Relaxed point defects in Nb5Ge4 (P1)

Each is one defect in a periodic cell, named by the atoms that it adds and removes. Nearby atoms may have rearranged, and its site needn't be the most stable one. Unless it was free, the lattice is the bulk crystal's, which may come from another functional.

One interstitial He atom (Ge24HeNb30), relaxed in r2SCAN with the lattice free:
55
Lattice="-6.7355 -0.0381 6.8092 -6.7492 -0.0186 -6.834 9.1485 -10.0632 0.0566" pbc="T T T"
Ge 0.377 -6.878 -5.805
Nb -4.345 -1.614 -5.685
Nb 2.33 -8.895 -5.592
Nb -1.022 -5.025 -4.562
Ge -3.135 -3.269 -4.154
Ge -5.415 -0.659 -3.595
Nb 1.296 -6.883 -3.355
Ge 1.208 -9.606 -3.155
Ge -1.212 -6.78 -2.573
Ge -7.802 -3.223 -2.513
Ge -1.143 -3.2 -2.493
Nb -3.216 -8.524 -2.237
Nb 3.515 -8.486 -2.219
Nb -3.244 -5.065 -2.242
Nb -9.917 -1.215 -2.212
Nb -3.178 -1.172 -2.197
Ge -4.678 -3.183 -1.161
Nb 0.109 -8.474 -1.146
Nb -6.62 -5.08 -1.119
Nb 0.093 -5.038 -1.069
Nb -6.569 -1.19 -1.148
Ge -4.595 -6.839 -0.83
Ge 2.14 -6.783 -0.822
Ge -2.168 -9.577 -0.172
Ge 4.571 -9.548 -0.157
Nb -2.078 -6.78 -0.01
Nb 4.661 -6.755 0.001
Nb -8.872 -3.31 0.009
Nb -2.136 -3.283 0.022
Ge -8.802 -0.527 0.224
Ge -2.047 -0.502 0.242
Ge -6.295 -3.343 0.877
Ge 0.451 -3.316 0.942
Ge 0.379 -6.903 1.018
Nb -4.274 -5.041 1.082
Nb 2.444 -5.023 1.135
Nb -4.322 -1.64 1.114
Nb 2.324 -8.901 1.22
Nb -7.721 -1.677 2.194
Nb -0.95 -1.634 2.22
Nb -1.058 -8.901 2.312
Nb 5.688 -8.871 2.313
Nb -0.966 -5.041 2.293
Ge -3.005 -6.897 2.458
Ge 3.736 -6.889 2.466
Ge -3.052 -3.285 2.652
Ge -5.41 -0.667 3.204
He -5.49 -3.32 3.397
Nb 1.302 -6.894 3.467
Ge 1.223 -9.624 3.666
Ge -1.206 -6.808 4.255
Nb -3.193 -5.054 4.606
Nb 0.118 -8.493 5.68
Ge -4.652 -3.204 5.747
Nb -6.559 -1.221 5.68
